Relaxed point defects in Ca6SnO8 (Fm-3m)

Each is one defect in a periodic cell, named by the atoms that it adds and removes. Nearby atoms may have rearranged, and its site needn't be the most stable one. Unless it was free, the lattice is the bulk crystal's, which may come from another functional.

O in place of one Ca atom (Ca23O33Sn4, charge -3, atomic moments summing to 0.9 μB), loosely relaxed in r2SCAN:
60
Lattice="0 9.5219 0 -9.5219 0 0 0 0 9.5219" pbc="T T T"
Sn -9.52 0.036 0.033
Sn -4.767 4.696 0.032
O -4.767 6.81 0.008
Ca -7.272 7.022 0.049
O -7.384 9.486 0.009
O -2.133 9.482 0.008
Ca -7.203 2.335 0.089
Ca -2.325 2.333 0.08
Ca -2.243 7.006 0.053
O -0.05 5.421 0.843
O -4.774 4.726 2.107
O -0.001 9.312 2.079
Ca -7.389 4.622 2.283
Ca -2.103 4.622 2.26
Ca -7.228 0.009 2.402
Ca -2.296 0.008 2.404
O -7.006 2.323 2.398
O -2.509 2.324 2.39
Ca -4.757 2.384 2.424
Ca -9.515 7.044 2.413
O -7.125 7.087 2.409
Ca -4.752 7.058 2.368
O -2.388 7.091 2.411
O -4.763 9.447 2.685
O -9.509 4.729 2.947
Ca -7.253 2.322 4.702
Ca -2.268 2.325 4.696
O -4.761 2.035 4.804
O -7.389 4.707 4.839
O -2.132 4.707 4.834
O -9.519 6.842 4.825
Ca -7.121 7.052 4.757
Ca -2.397 7.05 4.753
O -4.76 7.367 4.798
O -6.869 9.453 4.788
Sn -4.754 9.477 4.762
O -2.643 9.454 4.791
Sn -0.002 4.689 4.906
O -9.521 2.628 5.004
O -4.762 9.47 6.882
O -0.001 4.774 6.977
Ca -0.001 7.158 7.11
O -7.122 2.334 7.169
Ca -4.755 2.338 7.151
O -2.392 2.33 7.165
Ca -9.518 2.359 7.215
Ca -7.129 4.703 7.166
Ca -2.399 4.697 7.164
O -7.132 7.101 7.159
Ca -4.76 7.108 7.207
O -2.391 7.094 7.158
Ca -7.149 9.494 7.169
Ca -2.375 9.487 7.169
O 0 0.01 7.377
O -4.767 4.724 7.413
O -9.518 7.546 9.347
O -0.001 2.057 9.45
O -4.767 2.592 9.516
O -6.827 4.686 9.492
O -2.714 4.678 9.485

O in place of one Sn atom (Ca24O33Sn3, charge -2, atomic moments summing to 1.7 μB), loosely relaxed in r2SCAN:
60
Lattice="0 9.5219 0 -9.5219 0 0 0 0 9.5219" pbc="T T T"
O -0.025 9.501 1.362
O -4.763 4.761 2.081
Ca -7.11 0.001 2.285
O -7.15 2.375 2.348
Ca -4.763 2.381 2.339
Ca -0.002 2.414 2.285
Ca -7.143 4.762 2.338
Ca -2.381 4.758 2.34
Ca -4.764 7.142 2.339
Ca -0.002 7.112 2.287
Ca -2.414 9.519 2.287
O -2.377 2.372 2.35
O -7.149 7.148 2.352
O -2.378 7.144 2.355
O -4.761 -0.001 2.627
O -0.001 4.763 2.627
O -9.509 0.014 2.803
O -6.841 0 4.708
Sn -4.762 -0.001 4.731
O -4.763 2.115 4.722
Ca -7.175 2.35 4.736
Ca -2.353 2.351 4.738
O -0.002 2.684 4.707
O -7.407 4.761 4.722
O -2.117 4.76 4.726
Sn -0.001 4.764 4.731
O -0.001 6.845 4.713
Ca -7.17 7.17 4.74
Ca -2.353 7.168 4.739
O -4.761 7.405 4.726
O -2.681 9.52 4.711
O -4.758 0 6.812
O -0.001 4.765 6.812
O -9.515 0.009 7.02
Ca -2.296 0 7.144
Ca -0.002 2.295 7.14
O -7.137 2.386 7.111
Ca -4.763 2.355 7.129
O -2.388 2.384 7.113
Ca -7.167 4.761 7.128
Ca -2.356 4.76 7.134
O -7.137 7.136 7.115
O -2.383 7.138 7.116
Ca -9.52 7.225 7.147
Ca -4.762 7.166 7.133
Ca -7.228 9.521 7.143
O -4.761 4.76 7.374
Ca -7.187 2.332 9.486
Ca -2.339 2.334 9.487
O -0.003 2.528 9.501
O -4.763 2.672 9.499
O -6.85 4.757 9.498
Sn -4.764 4.759 9.477
O -2.677 4.76 9.502
O -4.763 6.845 9.501
O -0.006 6.989 9.512
Ca -7.191 7.183 9.488
Ca -2.333 7.189 9.491
O -6.994 9.518 9.503
O -2.53 9.518 9.51

O in place of one Sn atom (Ca24O33Sn3, charge -4), loosely relaxed in r2SCAN:
60
Lattice="0 9.5219 0 -9.5219 0 0 0 0 9.5219" pbc="T T T"
O -0.027 0 1.663
O -4.765 4.76 2.085
Ca -7.215 0 2.241
Ca -0.002 2.316 2.246
Ca -0.002 7.207 2.247
Ca -2.319 0.002 2.253
Ca -4.765 2.346 2.3
O -7.144 2.38 2.344
Ca -7.174 4.76 2.306
Ca -2.354 4.761 2.295
O -7.146 7.141 2.347
Ca -4.768 7.175 2.297
O -2.382 2.379 2.355
O -2.383 7.145 2.355
O -0.005 4.762 2.634
O -4.765 9.52 2.631
O -9.464 0.002 3.172
Sn -4.764 0 4.717
O -2.698 0 4.713
O -4.759 2.129 4.71
Ca -7.192 2.325 4.718
Ca -2.337 2.34 4.729
O -0.002 2.696 4.717
O -7.394 4.759 4.712
O -2.13 4.762 4.707
Sn 0 4.761 4.721
O -0.003 6.826 4.717
Ca -7.191 7.191 4.721
Ca -2.338 7.183 4.729
O -4.761 7.393 4.71
O -6.827 9.52 4.727
O -0.001 4.76 6.792
O -4.755 9.521 6.789
O -0.001 9.52 6.952
Ca -4.761 2.336 7.141
O -7.131 2.389 7.086
O -2.39 2.392 7.094
Ca -7.18 4.76 7.134
Ca -2.34 4.762 7.14
O -7.132 7.13 7.088
O -2.391 7.133 7.093
Ca -4.762 7.182 7.14
Ca -2.301 0.001 7.187
Ca -0.001 2.3 7.188
Ca 0 7.218 7.188
Ca -7.226 9.519 7.194
O -4.76 4.759 7.356
O -6.961 0 9.468
Ca -7.237 2.294 9.475
Ca -2.295 2.286 9.484
O -0.005 2.56 9.465
O -4.765 2.687 9.484
O -6.838 4.76 9.484
Sn -4.764 4.762 9.478
O -2.689 4.761 9.482
O -4.764 6.836 9.483
O -0.002 6.957 9.469
Ca -7.233 7.227 9.477
Ca -2.29 7.233 9.483
O -2.557 9.519 9.471

O in place of one Sn atom (Ca24O33Sn3, charge -6), loosely relaxed in r2SCAN:
60
Lattice="0 9.5219 0 -9.5219 0 0 0 0 9.5219" pbc="T T T"
Ca -2.1 1.883 0.048
O -4.751 2.704 0.009
O -0.889 0.065 1.174
O -4.751 4.757 2.096
Ca -6.984 0.004 2.2
Ca -2.193 4.746 2.197
Ca -0.038 7.701 2.168
Ca -9.515 1.796 2.274
O -7.086 2.394 2.325
Ca -7.309 4.769 2.262
O -7.089 7.129 2.301
Ca -2.618 9.492 2.33
O -2.423 2.368 2.4
Ca -4.754 2.464 2.361
Ca -4.774 7.048 2.371
O -2.433 7.143 2.387
O -4.815 0.007 2.7
O -0.002 4.813 2.664
O -8.815 9.446 3.304
Ca -7.385 7.411 4.626
O -4.722 2.14 4.749
Ca -7.272 2.234 4.676
Ca -2.342 2.402 4.734
O -0.026 2.697 4.742
O -2.136 4.745 4.736
Sn -9.52 4.77 4.704
O -7.406 4.769 4.686
Ca -2.364 7.09 4.723
O -4.75 7.405 4.742
O -2.653 9.512 4.708
Sn -4.723 0.008 4.784
O -0.068 6.832 4.788
O -6.713 0.04 4.898
O -4.711 0.005 6.814
O -9.487 4.751 6.795
O -9.507 0.005 7.034
Ca -7.113 4.774 7.047
O -7.101 2.4 7.083
O -2.343 2.377 7.108
O -7.124 7.148 7.066
O -2.366 7.113 7.08
Ca -2.296 9.503 7.082
Ca -7.212 0.012 7.226
Ca -9.494 2.321 7.192
Ca -4.705 2.297 7.232
Ca -2.292 4.748 7.23
Ca -9.513 7.207 7.201
Ca -4.733 7.227 7.202
O -4.719 4.757 7.359
O -3.058 9.452 9.157
O -9.439 2.56 9.449
O -6.813 4.764 9.442
O -9.476 6.971 9.439
O -7.007 0.01 9.473
Ca -7.212 2.346 9.485
Sn -4.726 4.767 9.488
O -2.667 4.844 9.486
O -4.787 6.828 9.519
Ca -7.222 7.196 9.472
Ca -2.242 7.419 9.515

O in place of one Sn atom (Ca24O33Sn3, charge -1, atomic moments summing to 2.5 μB), loosely relaxed in r2SCAN:
60
Lattice="0 9.5219 0 -9.5219 0 0 0 0 9.5219" pbc="T T T"
O -0.005 9.521 1.312
O -4.763 4.761 2.081
Ca -7.117 -0.001 2.336
Ca -2.411 0.001 2.332
O -7.152 2.371 2.346
O -2.374 2.372 2.347
Ca -0.003 2.412 2.331
Ca -4.762 7.14 2.349
Ca -0.002 7.112 2.327
O -7.151 7.15 2.347
O -2.374 7.151 2.348
Ca -4.763 2.382 2.35
Ca -7.142 4.762 2.352
Ca -2.382 4.762 2.351
O -4.764 0 2.632
O -0.001 4.761 2.635
O 0 0.004 2.739
O -6.845 0 4.71
Sn -4.763 0 4.742
O -2.681 0 4.71
O -4.763 2.114 4.725
Ca -7.162 2.362 4.737
Ca -2.362 2.362 4.737
O -0.001 2.68 4.71
O -7.407 4.761 4.727
O -2.118 4.761 4.726
Sn -0.002 4.761 4.742
O -0.001 6.844 4.712
Ca -7.161 7.159 4.737
Ca -2.361 7.16 4.737
O -4.762 7.407 4.726
O -4.761 -0.001 6.827
O -0.001 4.761 6.826
O -9.519 0.002 7.018
Ca -0.001 2.284 7.109
O -7.135 2.387 7.112
Ca -4.761 2.357 7.124
O -2.388 2.387 7.111
Ca -7.164 4.761 7.123
Ca -2.359 4.76 7.123
O -7.135 7.134 7.111
O -2.388 7.133 7.111
Ca -4.761 7.163 7.125
Ca -0.001 7.234 7.116
Ca -7.24 9.521 7.103
Ca -2.283 9.521 7.106
O -4.762 4.76 7.382
O -2.499 -0.001 9.51
Ca -7.16 2.37 9.48
Ca -2.366 2.367 9.48
O -0.002 2.501 9.514
O -4.764 2.667 9.502
O -6.854 4.758 9.502
Sn -4.762 4.76 9.484
O -2.671 4.759 9.502
O -4.763 6.853 9.502
O -0.001 7.014 9.516
Ca -7.165 7.148 9.48
Ca -2.359 7.152 9.481
O -7.029 9.52 9.509

O in place of one Sn atom (Ca24O33Sn3, charge -3, atomic moments summing to 0.8 μB), relaxed in r2SCAN:
60
Lattice="0 9.5219 0 -9.5219 0 0 0 0 9.5219" pbc="T T T"
O -0.018 9.51 1.581
O -4.763 4.76 2.082
Ca -7.156 0.008 2.266
Ca -9.515 2.365 2.262
O -7.142 2.381 2.349
Ca -4.76 2.365 2.316
Ca -7.16 4.764 2.316
Ca -2.364 4.759 2.316
O -7.152 7.151 2.349
Ca -4.765 7.156 2.317
Ca -0.011 7.156 2.263
Ca -2.372 9.514 2.263
O -2.373 2.371 2.35
O -2.383 7.141 2.353
O -0.002 4.761 2.624
O -4.764 9.521 2.624
O -9.508 0.014 3.05
O -6.836 0 4.711
Sn -4.765 -0.001 4.718
O -2.691 -0.001 4.71
O -4.761 2.121 4.713
Ca -7.179 2.344 4.729
Ca -2.345 2.344 4.732
O -0.001 2.689 4.71
O -7.4 4.762 4.714
O -2.124 4.759 4.714
Sn -0.001 4.761 4.718
O -0.002 6.834 4.711
Ca -7.18 7.178 4.731
Ca -2.347 7.175 4.731
O -4.763 7.399 4.716
O -4.763 0 6.793
O -0.001 4.759 6.792
O -0.002 9.52 6.992
Ca -4.761 2.346 7.133
O -7.132 2.388 7.096
O -2.388 2.385 7.102
Ca -7.176 4.761 7.133
Ca -2.346 4.759 7.135
O -7.136 7.134 7.101
O -2.391 7.131 7.098
Ca -4.763 7.174 7.136
Ca -7.231 0 7.165
Ca -9.52 2.293 7.165
Ca -0.003 7.222 7.169
Ca -2.297 9.518 7.166
O -4.761 4.76 7.363
O -6.974 0.014 9.488
Ca -7.205 2.321 9.479
Ca -2.305 2.304 9.484
O -9.51 2.551 9.483
O -4.756 2.681 9.489
O -6.842 4.766 9.49
Sn -4.763 4.761 9.475
O -2.683 4.755 9.49
O -4.767 6.841 9.491
O -0.012 6.969 9.487
Ca -7.221 7.214 9.482
Ca -2.315 7.205 9.481
O -2.548 9.511 9.487

O in place of one Sn atom (Ca24O33Sn3, charge -5, atomic moments summing to 0.9 μB), loosely relaxed in r2SCAN:
60
Lattice="0 9.5219 0 -9.5219 0 0 0 0 9.5219" pbc="T T T"
O -0.406 0.004 1.536
O -4.772 4.762 2.085
Ca -7.105 0.003 2.172
Ca -2.504 0.002 2.171
Ca -9.521 2.073 2.284
O -7.116 2.399 2.316
Ca -4.777 2.419 2.337
Ca -7.269 4.761 2.28
Ca -2.275 4.762 2.264
O -7.117 7.125 2.316
Ca -4.777 7.105 2.337
Ca 0 7.458 2.286
O -2.42 2.391 2.356
O -2.419 7.132 2.355
O -0.019 4.751 2.65
O -4.808 0 2.651
O -8.908 0 3.45
Sn -4.718 0 4.743
O -2.661 0 4.69
O -4.75 2.134 4.72
Ca -7.285 2.215 4.678
Ca -2.352 2.358 4.714
O -0.041 2.696 4.74
O -7.409 4.76 4.691
O -2.15 4.761 4.718
Sn -0.007 4.759 4.711
O -0.039 6.821 4.736
Ca -2.348 7.165 4.713
Ca -7.283 7.303 4.678
O -4.748 7.386 4.721
O -6.731 9.52 4.856
O -9.514 4.76 6.791
O -4.693 9.52 6.814
O -9.514 9.518 7.042
Ca -4.757 2.325 7.148
O -7.132 2.392 7.069
O -2.384 2.397 7.087
Ca -7.154 4.76 7.066
O -7.131 7.128 7.07
O -2.383 7.124 7.085
Ca -4.755 7.193 7.147
Ca -9.52 2.303 7.194
Ca -2.33 4.76 7.153
Ca -9.519 7.211 7.194
Ca -7.221 9.52 7.206
Ca -2.292 9.521 7.173
O -4.747 4.759 7.348
O -6.98 -0.001 9.439
O -2.679 9.52 9.392
Ca -7.247 2.319 9.467
Ca -2.255 2.257 9.489
O -9.509 2.557 9.457
O -4.759 2.691 9.49
O -6.834 4.762 9.45
Sn -4.755 4.761 9.477
O -2.68 4.76 9.478
O -4.762 6.83 9.49
O -9.511 6.971 9.461
Ca -7.246 7.203 9.467
Ca -2.259 7.262 9.488

O in place of one Sn atom (Ca24O33Sn3, charge +1, atomic moments summing to 2.5 μB), loosely relaxed in r2SCAN:
60
Lattice="0 9.5219 0 -9.5219 0 0 0 0 9.5219" pbc="T T T"
Ca -2.364 2.436 0.007
O -4.739 2.652 0.006
O -2.641 4.761 0.012
O -4.736 6.868 0.003
Ca -2.363 7.084 0.006
O -1.887 0.003 0.182
O -0.451 0.029 0.447
O -0.187 0.003 1.879
O -4.77 4.76 2.093
O -7.167 2.358 2.363
Ca -4.77 2.399 2.382
O -2.382 2.369 2.381
Ca -0.008 2.438 2.359
Ca -7.139 4.759 2.369
Ca -2.416 4.759 2.41
Ca -4.772 7.121 2.38
Ca -0.009 7.082 2.357
O -7.169 7.161 2.364
O -2.383 7.151 2.38
Ca -7.101 9.521 2.353
Ca -2.495 9.52 2.489
O -0.016 4.761 2.636
O -4.788 9.521 2.656
O -0.01 2.652 4.734
Sn -9.515 4.76 4.747
O -7.42 4.76 4.74
O -0.009 6.868 4.73
O -6.884 9.521 4.742
O -4.763 2.09 4.758
Ca -7.151 2.378 4.754
Ca -2.387 2.399 4.768
O -2.105 4.76 4.764
Ca -7.151 7.141 4.755
Ca -2.386 7.12 4.768
O -4.761 7.429 4.756
Sn -4.787 9.52 4.783
O -2.657 9.521 4.783
O -9.52 4.759 6.839
O -4.746 9.521 6.876
Ca -2.357 0 7.096
Ca -9.508 2.383 7.122
O -7.139 2.376 7.135
Ca -4.757 2.379 7.146
Ca -7.131 4.76 7.127
Ca -2.374 4.761 7.134
Ca -9.505 7.133 7.118
O -7.136 7.141 7.135
Ca -4.755 7.141 7.145
O -9.499 9.517 7.1
Ca -7.134 9.519 7.131
O -2.367 2.359 7.165
O -2.365 7.163 7.165
O -4.744 4.759 7.414
Ca -7.126 2.383 9.504
O -9.502 2.465 9.497
O -6.849 4.76 9.515
Sn -4.755 4.76 9.506
O -9.496 7.064 9.491
Ca -7.123 7.136 9.505
O -7.111 9.519 9.495

Ca in place of one O atom (Ca25O31Sn4, charge +2), loosely relaxed in r2SCAN:
60
Lattice="0 9.5219 0 -9.5219 0 0 0 0 9.5219" pbc="T T T"
Sn -9.105 0.004 0
Ca -2.356 2.372 -0.001
O -4.845 2.476 0.002
O -0.043 0 2.087
O -4.817 4.76 2.056
Ca -2.359 0.002 2.374
O -7.188 2.371 2.37
Ca -4.794 2.423 2.426
O -2.421 2.388 2.386
Ca -0.052 2.385 2.375
Ca -7.195 4.757 2.419
Ca -2.405 4.765 2.383
O -7.19 7.142 2.372
Ca -4.796 7.097 2.42
O -2.422 7.138 2.385
Ca -0.055 7.136 2.38
O -4.848 0 2.472
Ca -7.263 9.517 2.532
O -0.031 4.76 2.652
Sn -4.802 0 4.756
O -2.751 0.002 4.757
O -4.815 2.061 4.762
Ca -7.193 2.421 4.756
Ca -2.403 2.388 4.761
O -0.029 2.654 4.755
O -7.444 4.76 4.759
O -2.148 4.762 4.758
Sn -0.052 4.76 4.755
O -0.03 6.867 4.758
Ca -7.195 7.1 4.756
Ca -2.404 7.136 4.758
O -4.817 7.46 4.758
O -6.883 9.521 4.755
O -0.032 4.762 6.858
Ca -7.258 0.002 6.979
O -4.842 0 7.039
Ca -2.354 0.003 7.141
O -7.189 2.376 7.142
Ca -4.797 2.423 7.1
O -2.424 2.389 7.135
Ca -0.054 2.383 7.134
Ca -7.197 4.761 7.099
Ca -2.404 4.765 7.132
O -7.193 7.148 7.142
Ca -4.8 7.099 7.097
O -2.426 7.138 7.132
Ca -0.059 7.139 7.136
O -0.039 0 7.433
O -4.817 4.76 7.452
Ca -4.77 0 9.518
O -0.042 2.092 9.517
Ca -7.261 2.54 9.516
O -6.88 4.762 9.519
Sn -4.799 4.766 9.515
O -2.75 4.756 9.518
Ca -7.257 6.986 9.518
O -4.843 7.048 9.518
Ca -2.352 7.138 9.52
O -0.038 7.437 9.52
O -2.588 9.517 9.519

Ca in place of one O atom (Ca25O31Sn4, charge +4), loosely relaxed in r2SCAN:
60
Lattice="0 9.5219 0 -9.5219 0 0 0 0 9.5219" pbc="T T T"
O -4.831 2.427 0.001
Ca -7.261 6.945 0
O -4.816 4.761 2.038
O -0.008 9.52 2.012
O -7.183 2.35 2.345
O -7.178 7.173 2.349
O -4.831 0.002 2.424
Ca -4.795 2.421 2.422
O -2.41 2.368 2.366
Ca -0.04 2.404 2.402
Ca -7.185 4.761 2.43
Ca -2.411 4.756 2.414
Ca -4.789 7.103 2.416
O -2.405 7.146 2.365
Ca -0.035 7.114 2.404
Ca -2.369 9.517 2.492
Ca -7.258 0.001 2.567
O -0.024 4.759 2.65
O -6.889 0.002 4.758
Sn -4.809 0 4.759
O -2.756 0.001 4.758
O -4.813 2.044 4.761
Ca -7.182 2.435 4.756
Ca -2.407 2.416 4.754
O -0.021 2.648 4.757
O -7.432 4.763 4.758
O -2.139 4.763 4.76
Sn -0.037 4.758 4.757
O -0.021 6.869 4.758
Ca -7.183 7.091 4.763
Ca -2.407 7.11 4.753
O -4.813 7.478 4.758
Ca -7.262 0.003 6.949
O -0.021 4.763 6.864
Ca -2.371 9.52 7.024
O -4.835 0.002 7.086
Ca -4.796 2.423 7.102
O -2.411 2.37 7.144
Ca -0.041 2.408 7.112
Ca -7.182 4.765 7.086
Ca -2.406 4.758 7.108
Ca -4.796 7.103 7.102
O -2.409 7.148 7.142
Ca -0.039 7.118 7.114
O -7.183 2.352 7.168
O -7.183 7.176 7.174
O -0.011 0.002 7.502
O -4.813 4.761 7.468
Ca -4.605 0.001 9.518
O -2.374 0.002 9.519
Sn -0.319 0.003 9.518
O -0.009 2.017 9.517
Ca -2.367 2.497 9.515
Ca -7.259 2.562 9.517
O -6.886 4.754 9.519
Sn -4.805 4.769 9.513
O -2.752 4.761 9.52
Ca -2.374 7.028 9.514
O -4.835 7.094 9.519
O -0.011 7.509 9.521

Ca in place of one O atom (Ca25O31Sn4, charge -2), loosely relaxed in r2SCAN:
60
Lattice="0 9.5219 0 -9.5219 0 0 0 0 9.5219" pbc="T T T"
Ca -2.338 2.374 0
O -0.018 2.608 0.048
O -2.588 4.751 0.024
O -4.773 6.935 0.022
O -6.915 9.504 0.047
Sn -4.738 4.785 0.054
Ca -8.327 1.196 1.045
Ca -4.677 2.385 2.313
Ca -7.141 4.845 2.312
Ca -2.305 0.011 2.39
O -2.381 2.399 2.427
Ca -2.416 4.81 2.407
O -7.124 7.141 2.425
Ca -4.713 7.109 2.406
Ca -9.512 7.219 2.392
O -2.352 7.171 2.39
O -4.701 4.824 2.49
O -9.447 0.076 2.554
Ca -0.179 2.621 2.575
Ca -6.903 9.342 2.575
O -0.015 4.858 2.724
O -4.667 9.508 2.727
O -6.808 0.002 4.83
Sn -4.715 0.011 4.801
O -2.632 0.008 4.759
O -4.738 2.097 4.769
Ca -7.112 2.411 4.817
Ca -2.397 2.404 4.807
O -9.52 2.708 4.831
Sn -9.512 4.801 4.797
O -7.426 4.786 4.769
O -2.085 4.773 4.778
O -9.513 6.885 4.761
Ca -7.118 7.126 4.805
Ca -2.38 7.141 4.767
O -4.749 7.436 4.777
O -0.004 4.769 6.856
O -4.753 9.516 6.858
O -7.113 2.407 7.128
O -2.34 2.375 7.131
O -2.403 7.116 7.117
Ca -0.014 7.064 7.083
O -7.144 7.18 7.129
O -0.106 9.416 7.1
Ca -2.459 9.506 7.08
Ca -7.088 0.021 7.248
Ca -9.498 2.433 7.248
Ca -4.688 2.382 7.16
Ca -7.137 4.832 7.158
O -4.744 4.776 7.213
Ca -2.392 4.756 7.161
Ca -4.763 7.127 7.16
Sn -0.331 9.19 9.167
Ca -6.764 2.76 9.337
O -0.14 7.161 9.429
O -2.36 9.382 9.427
O -4.569 2.17 9.463
O -7.353 4.955 9.459
Ca -2.467 7.056 9.514
Ca -7.149 7.185 9.52

Ca in place of one O atom (Ca25O31Sn4, charge -4), loosely relaxed in r2SCAN:
60
Lattice="0 9.5219 0 -9.5219 0 0 0 0 9.5219" pbc="T T T"
O -2.584 4.747 0.016
O -4.767 6.911 0.002
Ca -7.119 7.218 0.021
O -9.479 2.552 0.065
Sn -4.741 4.769 0.06
Ca -8.25 1.105 1.088
O -4.545 9.446 2.242
Ca -4.648 2.303 2.304
Ca -7.1 4.848 2.348
O -2.347 2.408 2.411
O -4.668 4.825 2.402
Ca -2.403 4.799 2.408
Ca -4.696 7.148 2.399
O -2.319 7.142 2.387
Ca -9.493 7.24 2.416
O -7.117 7.153 2.445
Ca -2.323 9.517 2.363
O -9.474 0.073 2.543
Ca -0.146 2.575 2.578
O -9.515 4.838 2.72
Ca -6.82 9.362 2.783
O -2.586 0.012 4.743
Sn -4.742 0.057 4.76
Ca -7.093 2.356 4.848
O -4.665 2.41 4.823
Ca -2.401 2.407 4.799
O -9.513 2.723 4.836
Sn -9.502 4.799 4.8
O -7.429 4.786 4.786
O -2.069 4.776 4.775
O -0.01 6.869 4.768
Ca -2.41 7.142 4.762
Ca -7.129 7.172 4.844
O -4.733 7.226 4.795
O -7.424 9.494 4.972
O -0.007 4.771 6.87
O -4.766 9.521 6.911
Ca -4.686 2.397 7.145
O -2.315 2.386 7.141
Ca -2.406 4.76 7.143
Ca -4.767 7.137 7.138
O -2.398 7.117 7.119
Ca -0.015 7.084 7.08
O -0.162 9.428 7.149
Ca -2.481 9.515 7.069
Ca -7.12 0.023 7.207
Ca -9.487 2.415 7.236
O -7.109 2.447 7.152
Ca -7.129 4.844 7.174
O -4.732 4.797 7.233
O -7.151 7.163 7.162
Sn -0.329 9.185 9.19
Ca -6.782 2.767 9.356
O -0.157 7.142 9.429
O -2.346 9.393 9.396
O -4.534 2.221 9.45
Ca -2.317 2.368 9.516
O -7.391 4.974 9.495
Ca -2.479 7.068 9.516
O -6.904 9.509 9.495

Ca in place of one O atom (Ca25O31Sn4, charge +3, atomic moments summing to 0.4 μB), loosely relaxed in r2SCAN:
60
Lattice="0 9.5219 0 -9.5219 0 0 0 0 9.5219" pbc="T T T"
O -4.812 4.76 2.05
O -0.039 0.001 2.062
O -4.813 -0.001 2.446
O -7.188 2.366 2.364
Ca -4.8 2.42 2.418
O -2.414 2.379 2.377
Ca -0.041 2.403 2.398
Ca -7.191 4.76 2.416
Ca -2.413 4.76 2.402
Ca -4.8 7.1 2.419
O -2.414 7.141 2.377
Ca -0.042 7.12 2.398
O -7.188 7.154 2.365
Ca -7.255 9.521 2.509
Ca -2.365 9.52 2.468
O -0.034 4.761 2.652
O -6.883 0.001 4.757
Sn -4.807 0 4.759
O -2.75 0 4.757
O -4.812 2.054 4.759
Ca -7.19 2.42 4.758
Ca -2.412 2.405 4.759
O -0.034 2.653 4.758
O -7.447 4.761 4.758
O -2.15 4.761 4.757
Sn -0.044 4.761 4.757
O -0.034 6.869 4.757
Ca -7.19 7.103 4.758
Ca -2.412 7.116 4.759
O -4.811 7.468 4.758
O -0.034 4.762 6.862
Ca -7.255 0.001 7.006
Ca -2.368 0.002 7.046
O -4.814 0 7.069
Ca -4.801 2.422 7.097
O -2.416 2.381 7.14
Ca -0.043 2.404 7.116
Ca -7.192 4.761 7.099
Ca -2.412 4.762 7.112
Ca -4.8 7.102 7.098
O -2.415 7.143 7.14
Ca -0.042 7.12 7.115
O -7.189 2.368 7.153
O -7.188 7.156 7.153
O -0.039 0.001 7.448
O -4.812 4.761 7.461
Ca -4.636 0.001 9.519
O -2.308 0 9.518
Sn -0.159 0 9.516
O -0.039 2.067 9.518
O -4.814 2.447 9.519
Ca -7.253 2.509 9.52
Ca -2.366 2.473 9.52
O -6.885 4.76 9.518
Sn -4.808 4.762 9.517
O -2.751 4.761 9.518
Ca -7.254 7.011 9.52
Ca -2.365 7.05 9.52
O -4.814 7.073 9.519
O -0.038 7.456 9.517

Ca in place of one Sn atom (Ca25O32Sn3, charge -2), loosely relaxed in r2SCAN:
60
Lattice="0 9.5219 0 -9.5219 0 0 0 0 9.5219" pbc="T T T"
O -4.762 4.761 2.11
Ca -7.172 0 2.349
Ca -2.354 0 2.349
O -0.002 0.001 2.322
Ca -0.002 2.354 2.349
Ca -0.002 7.169 2.348
O -7.133 2.391 2.389
Ca -4.763 2.365 2.362
O -2.393 2.391 2.39
Ca -7.156 4.761 2.362
Ca -2.368 4.761 2.362
O -7.133 7.131 2.389
O -2.393 7.131 2.388
Ca -4.763 7.156 2.362
O -4.762 -0.001 2.667
O -0.001 4.762 2.667
O -6.852 0 4.757
Sn -4.764 -0.001 4.755
O -2.675 -0.001 4.756
O -4.762 2.117 4.757
Ca -7.158 2.364 4.758
Ca -2.367 2.364 4.76
O -0.001 2.672 4.758
O -7.407 4.76 4.758
O -2.12 4.76 4.756
Sn -0.002 4.76 4.755
O -0.001 6.849 4.757
Ca -7.158 7.156 4.76
Ca -2.365 7.156 4.759
O -4.762 7.404 4.758
O -4.762 -0.001 6.844
O -0.001 4.759 6.844
O -7.132 2.39 7.129
O -2.392 2.391 7.129
O -7.132 7.13 7.129
O -2.392 7.13 7.128
Ca -7.169 -0.001 7.167
Ca -2.353 -0.001 7.166
Ca -4.761 2.364 7.153
Ca -0.001 2.35 7.166
Ca -7.158 4.761 7.153
Ca -2.366 4.76 7.152
Ca -4.762 7.155 7.152
Ca -0.001 7.168 7.167
O 0 9.52 7.195
O -4.762 4.76 7.403
O -2.327 0 9.517
Ca -0.001 -0.001 9.52
O -0.001 2.326 9.518
Ca -7.17 2.352 9.52
Ca -2.354 2.353 9.521
O -4.762 2.671 9.518
O -6.852 4.76 9.518
Sn -4.764 4.76 9.517
O -2.674 4.761 9.518
O -4.761 6.849 9.518
Ca -7.17 7.169 9.52
Ca -2.354 7.17 9.519
O 0 7.194 9.518
O -7.196 9.521 9.519

Ca in place of one Sn atom (Ca25O32Sn3, charge -1, atomic moments summing to 0.8 μB), loosely relaxed in r2SCAN:
60
Lattice="0 9.5219 0 -9.5219 0 0 0 0 9.5219" pbc="T T T"
O -0.007 7.222 0.004
O -2.301 9.516 0.005
O -4.764 4.76 2.105
O -0.01 9.516 2.298
Ca -7.151 0 2.369
O -7.137 2.385 2.383
Ca -4.762 2.371 2.369
O -2.387 2.386 2.382
Ca -0.001 2.375 2.368
Ca -7.152 4.761 2.368
Ca -2.375 4.76 2.37
O -7.136 7.136 2.381
Ca -4.762 7.149 2.37
O -2.39 7.132 2.386
Ca -0.003 7.148 2.368
Ca -2.378 9.519 2.37
O -0.002 4.76 2.663
O -4.765 9.521 2.663
O -6.857 0 4.756
Sn -4.764 -0.001 4.755
O -2.669 -0.001 4.76
O -4.762 2.112 4.757
Ca -7.15 2.372 4.757
Ca -2.373 2.371 4.757
O -0.001 2.666 4.758
O -7.411 4.761 4.758
O -2.114 4.76 4.758
Sn -0.001 4.76 4.755
O -0.002 6.854 4.759
Ca -2.375 7.149 4.758
Ca -7.152 7.15 4.757
O -4.764 7.409 4.759
O -4.761 0 6.848
O -0.001 4.761 6.849
Ca -7.147 0.001 7.147
Ca -2.375 0 7.149
Ca -9.52 2.373 7.148
O -7.133 2.388 7.129
Ca -4.762 2.372 7.146
O -2.388 2.386 7.133
Ca -7.151 4.76 7.147
Ca -2.372 4.761 7.148
O -7.136 7.134 7.132
O -2.386 7.136 7.132
Ca 0 7.147 7.148
Ca -4.761 7.15 7.148
O -9.515 0.005 7.215
O -4.761 4.761 7.407
O -7.223 0.006 9.512
Ca -0.001 -0.001 9.518
O -9.517 2.298 9.513
Ca -7.152 2.372 9.516
Ca -2.373 2.372 9.518
O -4.761 2.666 9.519
O -6.857 4.761 9.518
Sn -4.764 4.76 9.517
O -2.67 4.76 9.519
O -4.763 6.854 9.519
Ca -7.152 7.15 9.518
Ca -2.373 7.15 9.521
